Relaxed structures from a DFT study of N on O's site in amorphous InGaZnO4 (cooled at 3 K/ps)

They can include metastable forms and reference structures, such as a clean host or a free molecule. Learned potentials proposed many of the starting structures, and made any amorphous part.

A periodic cell (Ga24In24NO95Zn24, charge +1), relaxed in r2SCAN:
168
Lattice="12.8984 0 0 0 12.8984 0 0 0 12.8984" pbc="T T T"
Zn 5.829 8.414 0.029
O 9.717 12.017 0.113
Zn 3.377 6.567 0.223
O 1.572 2.888 0.307
Ga 7.883 12.241 0.312
O 4.703 2.259 0.356
O 7.778 4.322 0.376
O 11.414 4.264 0.387
Zn 8.035 6.37 0.405
O 12.613 7.123 0.41
O 11.727 1.385 0.46
O 5.83 12.271 0.617
Ga 10.896 7.738 0.859
O 7.869 1.111 0.954
O 4.843 9.609 1.186
Zn 5.945 4.835 1.26
O 9.661 6.513 1.298
O 6.428 6.9 1.44
Ga 0.741 11.788 1.442
Zn 10.526 0.191 1.536
O 7.645 10.721 1.471
In 3.249 3.182 1.615
O 4.035 5.093 1.572
O 2.713 7.547 1.718
In 5.857 1.184 1.799
In 0.311 2.118 1.764
O 1.002 5.187 1.84
In 8.477 2.871 1.868
O 11.942 11.877 2.044
Zn 10.847 5.062 2.063
O 1.492 10.217 2.136
Ga 5.892 10.753 2.118
O 10.693 8.96 2.24
Zn 3.3 9.289 2.232
In 0.705 7.293 2.333
Zn 8.971 9.837 2.415
O 1.415 0.324 2.482
O 6.541 3.216 2.613
O 4.108 1.707 2.938
O 9.947 1.327 3.064
O 12.197 3.388 3.091
Zn 3.492 6.3 3.053
O 11.748 6.525 3.138
N 0.634 9.386 3.055
O 5.061 12.085 3.139
Zn 3.277 12.83 3.145
O 9.585 4.004 3.177
O 1.912 3.095 3.387
In 6.713 7.592 3.38
In 11.66 10.434 3.485
Ga 0.746 4.562 3.594
O 6.186 9.613 3.736
O 7.011 0.92 3.808
O 8.701 8.368 3.827
O 9.677 11.19 3.832
Ga 10.453 7.566 3.948
O 1.762 6.159 4.047
Ga 10.91 2.553 4.123
Zn 8.794 0.072 4.176
O 3.308 9.603 4.163
O 4.783 6.997 4.254
Zn 0.7 0.212 4.369
O 7.117 5.819 4.406
Ga 6.287 2.636 4.454
O 4.835 3.85 4.735
Ga 5.938 12.558 4.802
In 3.323 2.358 4.863
O 2.553 0.209 5.026
In 8.755 4.79 4.995
In 1.45 9.73 5.026
O 11.069 8.998 5.132
Ga 4.88 9.695 5.061
O 12.749 11.463 5.053
O 12.287 1.442 5.167
Ga 5.436 5.539 5.162
O 10.13 6.35 5.383
In 8.91 9.942 5.395
O 7.499 11.653 5.436
O 5.218 1.284 5.649
O 0.206 4.774 5.624
O 10.395 3.454 5.685
O 7.475 3.238 5.762
Ga 1.386 6.27 5.841
O 4.829 11.429 5.807
O 9.472 0.616 6.043
O 0.693 7.989 6.129
In 11.352 12.583 6.22
Zn 0.427 2.768 6.321
Zn 11.317 5.082 6.386
Ga 3.259 12.117 6.457
O 2.33 2.904 6.559
Zn 9.098 2.362 6.676
O 8.028 8.651 6.748
O 5.142 8.848 6.662
O 2.901 6.05 6.777
Ga 11.965 8.685 6.751
O 2.206 10.618 6.782
O 5.526 5.64 6.984
Zn 9.073 7.111 6.972
O 10.034 10.983 7.027
In 8.15 12.275 7.323
O 8.589 5.326 7.376
Ga 5.186 1.293 7.563
In 4.317 7.247 7.747
In 6.796 4.179 7.77
O 10.817 7.711 7.763
Ga 6.605 9.119 7.806
O 3.684 0.25 7.908
In 3.306 4.224 7.874
O 12.559 2.539 8.108
O 5.036 3.051 8.068
O 12.659 9.74 8.135
O 12.122 12.568 8.126
O 6.804 0.744 8.183
O 8.543 2.88 8.404
Ga 1.608 9.879 8.369
O 11.37 5.035 8.463
O 7.065 10.744 8.493
O 1.456 4.848 8.748
O 2.672 8.348 8.918
O 5.896 7.934 9.02
In 10.993 10.991 8.993
Ga 12.809 4.023 9.14
Ga 12.541 1.061 9.203
Ga 11.347 6.794 9.24
In 9.281 4.67 9.338
O 9.088 12.536 9.281
O 3.971 5.755 9.442
O 2.287 10.933 9.74
Zn 2.857 12.854 9.661
In 8.086 1.426 9.855
O 7.203 4.927 9.887
In 1.946 6.538 9.86
Ga 8.013 11.129 10.006
O 1.21 0.875 10.161
O 9.846 6.506 10.229
O 12.857 7.111 10.152
O 9.392 9.957 10.284
O 11.313 1.225 10.576
In 5.974 6.573 10.584
O 3.378 2.859 10.666
In 3.479 9.246 10.82
O 11.939 11.181 10.879
O 4.319 0.158 10.983
O 6.513 2.226 11.003
O 9.093 3.19 11.003
O 12.828 3.699 10.961
Zn 9.13 8.117 11.037
Zn 3.826 4.63 11.155
Zn 0.976 10.873 11.243
Zn 1.598 2.372 11.309
O 5.242 10.122 11.266
O 7.285 12.11 11.367
Ga 4.733 1.891 11.458
Ga 7.176 3.881 11.54
Zn 12.784 8.262 11.727
O 1.597 9.095 11.708
O 2.183 5.663 11.798
O 4.409 7.543 11.768
O 7.431 7.603 11.846
Ga 5.417 11.825 11.757
Zn 12.23 0.08 11.864
In 10.989 2.834 11.879
O 5.565 4.915 11.967
Zn 10.443 10.581 12.034
O 10.777 8.681 12.162
O 0.979 12.213 12.622
In 0.406 4.993 12.77

A periodic cell (Ga24In24NO95Zn24, charge +1), relaxed in HSE06:
168
Lattice="12.8984 0 0 0 12.8984 0 0 0 12.8984" pbc="T T T"
Zn 5.806 8.434 0.007
O 9.717 12.003 0.134
Zn 3.357 6.563 0.216
O 1.582 2.88 0.322
Ga 7.885 12.229 0.332
O 4.724 2.25 0.369
O 7.773 4.319 0.363
O 11.431 4.267 0.366
Zn 8.026 6.382 0.401
O 12.611 7.133 0.416
O 11.706 1.401 0.467
O 5.82 12.273 0.641
Ga 10.901 7.759 0.867
O 7.874 1.101 0.976
Zn 5.935 4.848 1.232
O 4.845 9.605 1.213
O 9.664 6.531 1.266
O 6.431 6.903 1.444
O 7.638 10.734 1.503
Ga 0.731 11.789 1.462
Zn 10.527 0.191 1.551
In 3.262 3.164 1.609
O 4.023 5.076 1.553
In 0.31 2.108 1.744
O 2.693 7.543 1.716
In 5.866 1.178 1.809
O 0.972 5.201 1.84
In 8.461 2.875 1.855
Zn 10.839 5.083 2.03
Ga 5.888 10.751 2.138
O 11.941 11.879 2.077
O 10.687 8.977 2.245
Zn 3.29 9.278 2.24
O 1.478 10.221 2.164
In 0.691 7.302 2.338
Zn 8.967 9.855 2.447
O 1.402 0.333 2.49
O 6.547 3.205 2.615
O 4.117 1.699 2.934
Zn 3.478 6.285 3.037
O 9.95 1.318 3.089
O 12.228 3.35 3.098
O 9.591 4 3.131
O 11.726 6.552 3.116
N 0.638 9.398 3.062
O 5.057 12.072 3.161
Zn 3.277 12.838 3.159
O 1.949 3.115 3.378
In 6.706 7.592 3.376
In 11.66 10.428 3.499
Ga 0.758 4.55 3.582
O 6.176 9.598 3.749
O 7.006 0.911 3.818
O 8.693 8.377 3.838
Ga 10.44 7.578 3.948
O 9.684 11.185 3.867
O 1.75 6.154 4.04
Ga 10.931 2.532 4.121
Zn 8.797 0.075 4.203
O 4.788 6.966 4.226
O 3.304 9.585 4.179
Zn 0.694 0.204 4.381
O 7.132 5.838 4.416
Ga 6.292 2.625 4.45
O 4.849 3.841 4.727
In 3.335 2.365 4.848
Ga 5.938 12.553 4.812
In 8.762 4.779 4.937
O 2.551 0.216 5.033
In 1.452 9.726 5.025
Ga 5.451 5.529 5.144
O 11.062 8.996 5.142
Ga 4.876 9.697 5.07
O 12.733 11.46 5.068
O 12.286 1.435 5.187
O 10.114 6.335 5.357
In 8.915 9.948 5.415
O 7.497 11.653 5.46
O 5.217 1.284 5.646
O 0.203 4.781 5.622
O 7.481 3.258 5.739
O 10.385 3.457 5.652
Ga 1.381 6.273 5.828
O 4.822 11.427 5.813
O 9.472 0.612 6.074
O 0.696 7.996 6.108
In 11.348 12.584 6.236
Zn 0.444 2.771 6.329
Zn 11.305 5.079 6.377
O 2.35 2.927 6.533
Ga 3.257 12.12 6.459
Zn 9.089 2.377 6.657
Ga 11.975 8.678 6.745
O 5.151 8.845 6.667
O 2.875 6.081 6.799
O 8.047 8.664 6.767
O 2.197 10.624 6.779
O 5.499 5.63 6.966
Zn 9.078 7.107 6.95
O 10.03 10.993 7.051
In 8.145 12.276 7.339
O 8.584 5.333 7.382
Ga 5.183 1.308 7.553
In 4.323 7.249 7.745
O 10.856 7.655 7.728
In 3.319 4.245 7.838
In 6.798 4.201 7.753
Ga 6.612 9.118 7.811
O 3.69 0.258 7.902
O 5.041 3.068 8.047
O 12.588 2.522 8.115
O 12.661 9.732 8.13
O 12.109 12.568 8.136
O 6.798 0.753 8.168
O 8.527 2.903 8.386
Ga 1.61 9.877 8.367
O 11.373 5.007 8.473
O 7.074 10.738 8.508
O 1.471 4.817 8.749
O 2.665 8.344 8.931
O 5.907 7.913 9.006
In 11.007 10.982 8.991
Ga 12.819 4.006 9.141
Ga 12.562 1.048 9.213
Ga 11.359 6.77 9.227
In 9.27 4.685 9.329
O 9.052 12.571 9.301
O 3.965 5.756 9.424
O 2.283 10.93 9.736
Zn 2.884 12.847 9.665
In 8.074 1.464 9.818
In 1.944 6.514 9.832
O 7.199 4.933 9.882
Ga 8.024 11.141 10.014
O 12.868 7.103 10.133
O 1.232 0.87 10.159
O 9.849 6.516 10.201
O 9.41 9.973 10.264
O 11.339 1.243 10.58
In 5.98 6.582 10.585
O 3.404 2.846 10.7
In 3.439 9.231 10.832
O 11.934 11.194 10.87
O 4.343 0.149 10.998
O 6.533 2.224 11.009
O 9.114 3.21 10.979
O 12.844 3.698 10.961
Zn 9.142 8.12 11.03
Zn 3.831 4.633 11.128
Zn 0.975 10.909 11.242
Zn 1.613 2.373 11.307
O 5.179 10.107 11.308
O 7.275 12.029 11.414
Ga 4.757 1.878 11.477
Ga 7.179 3.89 11.527
Zn 12.786 8.242 11.72
O 1.573 9.127 11.714
O 2.171 5.664 11.78
O 4.398 7.533 11.757
O 7.429 7.611 11.831
Ga 5.41 11.803 11.79
Zn 12.193 0.079 11.886
In 11 2.848 11.863
O 5.57 4.922 11.948
Zn 10.443 10.583 12.022
O 10.772 8.684 12.165
O 0.947 12.22 12.646
In 0.413 4.996 12.773

A periodic cell (Ga24In24NO95Zn24, net moment 1 μB), relaxed in r2SCAN:
168
Lattice="12.8984 0 0 0 12.8984 0 0 0 12.8984" pbc="T T T"
Zn 5.822 8.327 0.089
O 9.676 11.962 0.121
Zn 3.364 6.542 0.237
O 1.459 2.898 0.257
Ga 7.845 12.197 0.313
O 11.371 1.37 0.373
O 4.682 2.254 0.418
O 7.704 4.26 0.386
Zn 8.003 6.297 0.421
O 12.645 7.082 0.354
O 11.546 4.036 0.613
O 5.822 12.222 0.584
Ga 10.916 7.667 0.821
O 7.829 1.032 1.044
O 9.726 6.364 1.118
Zn 5.848 4.724 1.234
O 4.838 9.535 1.202
Ga 0.896 12.211 1.33
O 7.636 10.619 1.41
O 6.42 6.814 1.472
Zn 10.575 0.029 1.597
In 12.753 2.428 1.565
O 3.952 5.049 1.563
O 12.066 11.608 1.586
In 3.107 3.098 1.657
O 2.689 7.633 1.686
In 5.79 1.103 1.849
O 0.995 5.134 1.843
In 8.416 2.819 1.877
Zn 3.101 9.485 2.103
Ga 5.912 10.662 2.112
O 2.298 11.287 2.052
Zn 10.81 5.02 2.159
O 10.687 8.902 2.184
In 0.702 7.22 2.309
O 0.865 0.816 2.431
Zn 8.982 9.787 2.366
O 6.471 3.137 2.631
O 3.948 1.49 2.885
Zn 3.48 6.351 3.012
O 10.144 1.247 3.126
O 11.709 6.516 3.107
O 5.279 12.084 3.128
Zn 3.322 12.512 3.105
O 9.495 3.957 3.176
O 12.183 3.5 3.279
N 0.505 9.124 3.262
In 11.749 10.457 3.285
In 6.716 7.539 3.4
O 2.07 3.254 3.529
Ga 0.808 4.572 3.664
O 6.203 9.547 3.741
O 9.756 11.183 3.714
O 8.72 8.335 3.794
O 7.135 0.934 3.893
Ga 10.486 7.584 3.962
O 1.761 6.216 4.062
O 3.29 9.584 4.129
Zn 8.891 0.064 4.183
Zn 0.711 0.337 4.279
Ga 11.006 2.474 4.258
O 4.771 6.939 4.263
Ga 6.344 2.596 4.498
O 7.117 5.803 4.48
In 3.358 2.243 4.841
O 4.868 3.761 4.762
Ga 6.045 12.514 4.808
O 12.761 11.518 4.907
O 2.559 0.125 4.963
In 8.773 4.775 5.019
Ga 4.864 9.637 5.025
In 1.449 9.766 5.026
Ga 5.414 5.467 5.147
O 11.061 9.021 5.128
O 12.347 1.468 5.3
In 8.988 9.93 5.342
O 10.151 6.351 5.394
O 7.596 11.607 5.43
O 5.263 1.228 5.638
O 10.389 3.464 5.719
O 0.261 4.807 5.684
O 7.495 3.232 5.818
O 4.87 11.384 5.752
Ga 1.372 6.349 5.853
O 9.543 0.603 6.063
O 0.675 8.04 6.201
In 11.432 12.55 6.214
Zn 0.519 2.81 6.394
Zn 11.355 5.089 6.375
Ga 3.3 12.077 6.402
O 2.419 2.848 6.58
Zn 9.116 2.337 6.707
O 8.035 8.654 6.678
O 5.14 8.828 6.652
Ga 11.934 8.737 6.769
O 2.215 10.615 6.793
O 2.785 6.126 6.932
O 5.381 5.533 6.983
Zn 9.095 7.131 6.976
O 10.09 10.962 7.019
In 8.23 12.236 7.322
O 8.545 5.362 7.385
Ga 5.241 1.272 7.543
In 3.354 4.223 7.846
In 6.787 4.182 7.785
In 4.325 7.256 7.769
O 10.775 7.809 7.817
Ga 6.633 9.102 7.767
O 3.771 0.19 7.851
O 6.87 0.723 8.147
O 12.505 2.602 8.104
O 5.066 3 8.125
O 12.657 9.797 8.142
O 12.123 12.576 8.143
O 8.567 2.895 8.424
O 11.385 5.133 8.398
Ga 1.605 9.888 8.393
O 7.108 10.718 8.474
O 1.506 4.71 8.859
O 5.981 7.861 8.962
O 2.677 8.377 9
In 11.002 11.005 9.027
Ga 12.57 1.102 9.168
Ga 12.756 4.062 9.164
In 9.28 4.713 9.324
Ga 11.368 6.848 9.256
O 9.118 12.516 9.303
O 3.993 5.735 9.463
Zn 2.929 12.844 9.57
In 8.085 1.417 9.841
In 1.946 6.501 9.787
O 2.26 10.964 9.753
O 7.183 4.934 9.883
O 1.304 0.922 9.958
Ga 8.024 11.104 10.01
O 0.014 7.27 10.085
O 9.87 6.51 10.242
O 9.399 9.935 10.299
O 11.336 1.345 10.509
In 5.911 6.558 10.588
O 3.329 2.749 10.813
O 12.4 4.115 10.948
In 3.378 9.279 10.941
O 11.912 11.227 10.94
O 4.3 0.14 11.001
O 6.517 2.19 11.018
O 9.022 3.236 11.001
Zn 9.103 8.094 11.055
Zn 3.73 4.55 11.16
O 5.197 10.115 11.177
Zn 0.995 11.164 11.275
O 7.274 12.096 11.345
Ga 4.757 1.86 11.522
Ga 7.134 3.877 11.521
Zn 1.735 1.793 11.592
Zn 12.847 8.337 11.735
Ga 5.404 11.786 11.735
In 10.882 2.919 11.843
O 2.171 5.704 11.769
O 4.376 7.553 11.79
Zn 11.911 0.083 11.882
O 5.505 4.879 11.947
O 7.403 7.555 11.863
O 1.528 9.389 11.907
O 10.795 8.635 12.14
Zn 10.45 10.512 12.108
O 0.985 12.729 12.46
In 0.413 4.998 12.718

A periodic cell (Ga24In24NO95Zn24, net moment 1 μB), relaxed in HSE06:
168
Lattice="12.8984 0 0 0 12.8984 0 0 0 12.8984" pbc="T T T"
Zn 3.361 6.57 0.228
O 9.677 11.955 0.157
O 1.466 2.89 0.276
O 7.677 4.284 0.342
Ga 7.852 12.194 0.346
O 11.37 1.385 0.375
O 4.678 2.217 0.419
Zn 7.963 6.368 0.418
O 12.642 7.091 0.356
O 11.561 4.029 0.596
O 5.827 12.233 0.61
Ga 10.917 7.686 0.824
O 9.723 6.376 1.016
O 7.835 1.037 1.072
Zn 5.832 4.792 1.234
O 4.871 9.511 1.25
O 7.632 10.625 1.437
Ga 0.901 12.21 1.354
O 3.919 5.04 1.538
O 6.43 6.741 1.523
Zn 10.6 0.04 1.609
In 12.753 2.43 1.559
In 3.123 3.084 1.648
O 12.079 11.601 1.616
O 2.659 7.637 1.687
In 8.35 2.875 1.804
O 0.96 5.145 1.846
In 5.791 1.097 1.86
Zn 10.778 5.039 2.096
Zn 3.119 9.48 2.112
O 2.301 11.286 2.07
O 10.673 8.918 2.18
Ga 5.927 10.643 2.162
In 0.68 7.218 2.313
O 0.846 0.818 2.443
Zn 8.973 9.795 2.404
O 6.451 3.124 2.63
O 3.955 1.486 2.884
Zn 3.455 6.339 2.998
O 9.454 3.977 3.079
O 11.658 6.534 3.06
Zn 3.337 12.506 3.116
O 10.227 1.184 3.198
O 5.291 12.074 3.151
O 12.197 3.471 3.285
N 0.475 9.107 3.292
In 11.734 10.451 3.298
In 6.7 7.525 3.398
O 2.1 3.271 3.516
Ga 0.81 4.557 3.652
O 8.709 8.334 3.809
O 6.202 9.526 3.773
O 9.753 11.161 3.758
O 7.144 0.924 3.913
Ga 10.466 7.584 3.969
O 1.733 6.208 4.057
O 3.29 9.574 4.148
Zn 8.908 0.07 4.21
O 4.765 6.901 4.241
Zn 0.713 0.316 4.289
Ga 11.085 2.411 4.29
Ga 6.353 2.582 4.496
O 7.133 5.84 4.541
In 3.371 2.252 4.825
O 4.888 3.751 4.77
Ga 6.056 12.511 4.826
In 8.784 4.75 4.928
O 12.743 11.508 4.919
O 2.566 0.134 4.965
Ga 4.861 9.64 5.043
In 1.452 9.757 5.024
Ga 5.423 5.459 5.145
O 11.046 9.002 5.146
O 12.389 1.45 5.353
O 10.135 6.317 5.37
In 8.988 9.925 5.37
O 7.596 11.602 5.465
O 5.266 1.226 5.636
O 10.382 3.451 5.665
O 0.255 4.806 5.693
O 7.509 3.251 5.789
Ga 1.368 6.342 5.848
O 4.867 11.384 5.759
O 9.555 0.595 6.103
O 0.685 8.04 6.194
In 11.434 12.536 6.234
Zn 0.559 2.82 6.422
Zn 11.335 5.066 6.375
Ga 3.301 12.086 6.399
O 2.459 2.865 6.565
Zn 9.113 2.352 6.685
O 8.049 8.663 6.713
O 5.143 8.827 6.664
Ga 11.943 8.718 6.766
O 2.204 10.627 6.782
O 2.79 6.134 6.916
Zn 9.093 7.113 6.947
O 5.372 5.534 6.981
O 10.086 10.967 7.05
In 8.23 12.237 7.342
O 8.549 5.363 7.409
Ga 5.241 1.288 7.534
O 3.775 0.2 7.843
In 3.374 4.243 7.824
In 6.799 4.202 7.758
In 4.322 7.254 7.762
O 10.802 7.756 7.787
Ga 6.634 9.101 7.783
O 6.865 0.726 8.137
O 12.553 2.591 8.127
O 5.084 3.019 8.105
O 12.655 9.789 8.135
O 12.117 12.571 8.156
O 8.556 2.914 8.404
O 11.38 5.1 8.41
Ga 1.602 9.886 8.373
O 7.111 10.713 8.503
O 1.513 4.711 8.841
O 5.949 7.871 8.974
O 2.656 8.367 8.982
In 11.018 10.995 9.03
Ga 12.594 1.089 9.178
Ga 12.769 4.06 9.173
Ga 11.369 6.821 9.245
In 9.264 4.724 9.329
O 9.088 12.558 9.325
O 3.977 5.735 9.446
Zn 2.952 12.835 9.565
O 2.276 10.947 9.738
In 8.075 1.458 9.805
In 1.94 6.488 9.779
O 7.174 4.943 9.882
O 1.314 0.875 9.983
Ga 8.048 11.121 10.018
O 0.012 7.249 10.072
O 9.864 6.521 10.223
O 9.428 9.958 10.281
O 11.377 1.361 10.519
In 5.889 6.552 10.583
O 3.34 2.724 10.827
In 3.329 9.269 10.896
O 11.915 11.249 10.934
O 4.333 0.122 10.995
O 6.528 2.188 11.018
O 9.041 3.244 10.979
O 12.423 4.118 10.955
Zn 3.705 4.539 11.146
Zn 9.116 8.105 11.051
O 5.138 10.088 11.307
Zn 0.996 11.178 11.266
O 7.271 12.01 11.396
Ga 4.771 1.845 11.527
Ga 7.112 3.89 11.5
Zn 1.752 1.774 11.61
O 4.337 7.564 11.742
Zn 12.835 8.321 11.722
In 10.896 2.928 11.828
O 2.161 5.705 11.76
O 7.364 7.626 11.834
Ga 5.411 11.786 11.775
Zn 11.931 0.1 11.893
O 5.48 4.885 11.916
O 1.507 9.393 11.872
O 10.794 8.652 12.142
Zn 10.465 10.533 12.107
O 0.992 12.719 12.485
In 0.416 5.005 12.725
Zn 5.784 8.593 12.738

A periodic cell (Ga24In24NO95Zn24, charge -1), relaxed in r2SCAN:
168
Lattice="12.8984 0 0 0 12.8984 0 0 0 12.8984" pbc="T T T"
Zn 3.405 6.569 0.238
O 9.685 11.968 0.204
O 1.445 2.922 0.3
O 12.679 7.1 0.324
Ga 7.852 12.168 0.337
O 11.335 1.411 0.404
O 4.673 2.213 0.414
O 7.674 4.255 0.384
Zn 7.925 6.373 0.404
O 11.542 4.061 0.633
O 5.814 12.239 0.575
Ga 10.93 7.665 0.765
O 9.716 6.359 0.858
O 7.833 1.025 1.064
Zn 5.851 4.744 1.305
O 4.777 9.486 1.256
Ga 0.929 12.264 1.278
O 7.575 10.599 1.414
O 12.083 11.608 1.419
Zn 10.562 0.074 1.649
In 12.725 2.469 1.599
O 3.93 5.028 1.572
O 6.426 6.697 1.556
In 3.122 3.079 1.655
O 2.692 7.602 1.68
O 10.664 9.26 1.687
O 2.451 11.446 1.831
In 5.795 1.085 1.851
In 8.395 2.836 1.86
O 0.897 5.192 1.909
Zn 10.699 5.091 2.067
Zn 2.87 9.523 2.109
Ga 5.86 10.609 2.142
In 0.675 7.302 2.336
Zn 8.966 9.826 2.366
O 0.757 0.801 2.457
O 6.46 3.12 2.652
O 3.966 1.496 2.899
O 11.497 6.735 2.874
Zn 3.458 6.367 3.011
O 9.406 4.081 3.101
N 0.68 9.264 3.055
O 5.311 12.076 3.141
Zn 3.356 12.5 3.106
O 10.176 1.262 3.191
In 11.828 10.381 3.168
O 12.163 3.509 3.341
In 6.719 7.522 3.409
O 2.067 3.241 3.525
Ga 0.817 4.563 3.687
O 8.804 8.331 3.727
O 9.825 11.163 3.702
O 6.244 9.525 3.773
O 7.17 0.923 3.921
O 1.732 6.217 4.105
Ga 10.459 7.508 4.129
O 3.317 9.681 4.124
Zn 8.928 0.044 4.212
Zn 0.714 0.268 4.294
O 4.759 6.917 4.273
Ga 11.11 2.39 4.351
Ga 6.343 2.569 4.512
O 7.141 5.874 4.619
In 3.362 2.234 4.839
O 4.879 3.756 4.782
Ga 6.076 12.498 4.816
O 2.576 0.106 4.947
In 1.411 9.686 4.946
O 12.721 11.489 4.89
In 8.767 4.726 5.007
Ga 4.873 9.627 5.029
Ga 5.412 5.465 5.173
O 11.051 8.972 5.177
In 9.033 9.93 5.342
O 12.407 1.42 5.381
O 7.636 11.596 5.426
O 10.175 6.257 5.456
O 5.268 1.216 5.631
O 10.371 3.416 5.717
O 0.252 4.785 5.727
O 7.494 3.212 5.832
O 4.913 11.372 5.78
Ga 1.355 6.331 5.898
O 9.581 0.571 6.097
O 0.665 8.02 6.246
In 11.448 12.458 6.268
Ga 3.3 12.023 6.374
Zn 0.56 2.784 6.455
Zn 11.351 4.989 6.465
O 2.451 2.842 6.589
Zn 9.1 2.294 6.725
O 8.042 8.637 6.65
O 5.146 8.807 6.651
O 2.18 10.582 6.747
Ga 11.931 8.72 6.823
O 5.351 5.496 7.015
O 2.777 6.122 6.967
Zn 9.075 7.108 7.032
O 10.087 10.918 7.046
In 8.246 12.2 7.343
O 8.541 5.34 7.42
Ga 5.242 1.239 7.537
O 3.763 0.16 7.821
In 6.786 4.16 7.803
In 4.325 7.253 7.783
O 10.781 7.744 7.831
Ga 6.649 9.097 7.758
In 3.382 4.217 7.859
O 6.885 0.717 8.127
O 12.485 2.58 8.126
O 5.073 2.963 8.143
O 12.642 9.777 8.195
O 12.077 12.516 8.225
O 8.566 2.879 8.439
Ga 1.596 9.882 8.363
O 11.376 5.085 8.46
O 7.047 10.731 8.474
O 1.513 4.673 8.864
O 5.993 7.853 8.957
O 2.668 8.375 8.993
Ga 12.538 1.075 9.195
Ga 12.769 4.026 9.206
In 10.976 10.933 9.158
Ga 11.354 6.818 9.301
O 9.102 12.502 9.333
In 9.265 4.697 9.363
O 3.994 5.719 9.472
Zn 2.908 12.864 9.538
O 2.251 10.973 9.726
In 1.956 6.474 9.788
O 1.304 0.959 9.922
In 8.085 1.401 9.852
O 7.165 4.921 9.902
O 9.345 9.81 10.047
Ga 8.036 11.053 10.006
O 0.031 7.234 10.072
O 9.845 6.495 10.269
O 11.309 1.362 10.53
In 5.905 6.561 10.6
O 3.305 2.733 10.843
O 4.322 0.124 10.942
In 3.317 9.296 10.918
O 6.506 2.175 11.021
O 9.008 3.22 11.02
O 12.433 4.096 10.99
Zn 9.139 8.147 11.072
O 11.889 11.215 11.077
Zn 3.716 4.534 11.191
O 5.162 10.093 11.277
Zn 0.975 11.234 11.254
O 7.287 12.018 11.364
Ga 4.743 1.839 11.517
Ga 7.104 3.868 11.54
Zn 1.703 1.775 11.622
O 4.338 7.575 11.737
Zn 12.845 8.357 11.691
Ga 5.412 11.802 11.737
O 2.183 5.7 11.781
Zn 11.798 0.082 11.922
In 10.874 2.948 11.865
O 7.351 7.665 11.853
O 1.497 9.45 11.894
O 5.485 4.89 11.951
O 10.855 8.646 12.028
O 0.977 12.835 12.416
Zn 5.764 8.635 12.75
In 0.422 5.036 12.757
Zn 10.872 10.472 12.785
